Relaxed structures: Pnma Co2Si(100) on P-1 Mg2V2O7(001)

3 cells of Co2Si(100) on 3 of Mg2V2O7(001), with [01-1] along [1-10]; the film is strained by +3.8% and −1.5% in the plane and −0.6% along its normal. The learned potential PET-MAD placed the film on the substrate, for up to three pairs of terminations. DFT then relaxed up to 6 Å on each side of the interface, with the rest of the substrate held and the rest of the film rigid, and the same atoms of each slab alone.

The strained slab of Pnma Co2Si(100) alone (60 Co and 30 Si atoms), relaxed in r2SCAN+rVV10:
90
Lattice="-5.7073 5.3092 0 -9.0616 -5.3092 0 0 0 24" pbc="T T F"
Co -6.819 -3.27 6.54
Co -5.701 0.268 6.541
Co -4.582 3.808 6.54
Si -8.985 -2.716 6.648
Si -7.868 0.823 6.648
Si -6.748 4.363 6.648
Si -5.117 -1.818 7.059
Si -11.943 -0.048 7.059
Si -3.999 1.721 7.059
Co -9.642 -0.621 7.252
Co -1.698 1.148 7.252
Co -8.523 2.918 7.252
Co -8.49 -4.745 7.749
Co -7.372 -1.206 7.749
Co -6.253 2.333 7.749
Co -11.646 -2.043 8.078
Co -3.703 -0.274 8.078
Co -10.528 1.496 8.078
Si -7.054 -3.214 8.835
Si -5.936 0.326 8.835
Si -4.818 3.865 8.835
Co -9.344 -2.638 8.862
Co -8.226 0.902 8.861
Co -7.108 4.441 8.861
Si -9.952 -0.545 9.44
Si -2.009 1.224 9.439
Si -8.834 2.994 9.439
Co -5.382 -1.749 9.48
Co -12.207 0.02 9.48
Co -4.264 1.79 9.48
Co -8.855 -4.701 10.14
Co -7.737 -1.162 10.14
Co -6.619 2.378 10.14
Co -11.275 -2.097 10.511
Co -3.332 -0.327 10.511
Co -10.157 1.443 10.511
Co -6.803 -3.28 11.129
Co -5.685 0.259 11.129
Co -4.567 3.799 11.129
Si -9.052 -2.716 11.287
Si -7.934 0.824 11.287
Si -6.816 4.363 11.286
Si -5.091 -1.834 11.764
Si -11.916 -0.064 11.764
Si -3.973 1.705 11.764
Co -9.653 -0.622 11.878
Co -1.71 1.148 11.878
Co -8.535 2.918 11.878
Co -8.404 -4.76 12.519
Co -7.286 -1.22 12.519
Co -6.167 2.319 12.519
Co -11.732 -2.043 12.875
Co -3.789 -0.274 12.875
Co -10.614 1.496 12.875
Co -9.341 -2.64 13.523
Co -8.223 0.9 13.523
Co -7.105 4.439 13.523
Si -7.087 -3.204 13.641
Si -5.969 0.335 13.641
Si -4.851 3.875 13.641
Si -9.956 -0.544 14.093
Si -2.012 1.226 14.093
Si -8.837 2.996 14.093
Co -5.394 -1.757 14.289
Co -12.22 0.013 14.289
Co -4.276 1.783 14.289
Co -8.89 -4.688 14.901
Co -7.771 -1.149 14.901
Co -6.653 2.391 14.901
Co -11.271 -2.103 15.211
Co -3.327 -0.333 15.211
Co -10.153 1.436 15.211
Co -6.825 -3.296 15.896
Co -5.707 0.244 15.896
Co -4.588 3.783 15.896
Si -9.032 -2.739 16.353
Co -9.72 -0.625 16.407
Si -7.914 0.8 16.353
Co -1.777 1.144 16.407
Co -8.602 2.914 16.407
Si -6.796 4.34 16.353
Si -5.186 -1.833 16.64
Si -12.012 -0.064 16.64
Si -4.068 1.706 16.64
Co -8.503 -4.796 17.155
Co -7.385 -1.257 17.155
Co -6.266 2.283 17.155
Co -11.51 -2.131 17.453
Co -3.567 -0.361 17.453
Co -10.392 1.408 17.453
